Relaxed structures from a DFT study of the gas-phase silylation Rh(CH2CHCHCH2)Cp + SiH4 → Rh(CH2CHCHCH2)(SiH3) + CpH

They can include metastable forms and fragments. Learned potentials proposed many of the starting structures.

A free molecule (4 C, 9 H, 1 Rh and 1 Si atoms, singlet), relaxed in ωB97X-D3(BJ):
15
pbc="F F F"
Rh -0.315 0.168 -0.328
C -0.176 -0.992 1.513
H -0.408 -0.253 2.288
H -0.697 -1.949 1.598
C 1.039 -0.933 0.808
H 1.409 -1.798 0.246
C 1.626 0.38 0.594
H 1.598 1.125 1.398
C 1.856 0.777 -0.715
H 2.13 1.813 -0.934
H 2.06 0.039 -1.499
Si -2.403 0.115 -0.947
H -2.993 -0.578 -2.135
H -1.171 1.182 -1.475
H -3.556 0.905 -0.413

The products' complex (9 C, 15 H, 1 Rh and 1 Si atoms, singlet), relaxed in ωB97X-D3(BJ):
26
pbc="F F F"
Rh 0.086 0.25 0.075
C -1.132 1.841 -0.698
H -2.164 1.924 -0.343
H -1.03 1.9 -1.785
C -0.108 2.398 0.136
H -0.344 2.903 1.077
C 1.241 2.06 -0.163
H 2.031 2.306 0.553
C 1.475 1.185 -1.272
H 0.986 1.386 -2.229
H 2.478 0.757 -1.367
C -0.422 -2.319 0.871
H -0.441 -3.105 1.654
C 0.932 -1.632 0.74
H 1.806 -2.1 0.283
C 1.029 -0.649 1.774
H 1.94 -0.218 2.19
C -0.319 -0.281 2.112
H -0.619 0.485 2.828
C -1.175 -1.055 1.269
H -2.264 -0.984 1.303
Si -0.657 -0.856 -1.86
H -0.681 0.008 -3.083
H 0.177 -2.038 -2.248
H -2.047 -1.403 -1.753
H -0.78 -2.767 -0.066

An intermediate (9 C, 15 H, 1 Rh and 1 Si atoms, singlet), relaxed in ωB97X-D3(BJ):
26
pbc="F F F"
Rh -0.795 0.117 0.051
C -0.602 -1.579 1.285
H -0.386 -1.253 2.308
H -1.43 -2.284 1.194
C 0.449 -1.611 0.335
H 0.386 -2.353 -0.469
C 1.829 -1.202 0.67
H 1.946 -0.631 1.6
C 2.905 -1.491 -0.07
H 3.907 -1.172 0.23
H 2.815 -2.056 -1.004
C -0.126 2.119 -0.698
H 0.29 2.272 -1.693
C 0.61 1.876 0.49
H 1.693 1.783 0.561
C -0.321 1.763 1.573
H -0.061 1.576 2.615
C -1.634 1.952 1.065
H -2.558 1.945 1.639
C -1.521 2.132 -0.353
H -2.344 2.314 -1.043
Si -0.765 -0.75 -2.075
H -1.217 -2.165 -2.208
H -2.084 -0.643 -0.363
H 0.623 -0.714 -2.632
H -1.609 0.053 -3.009
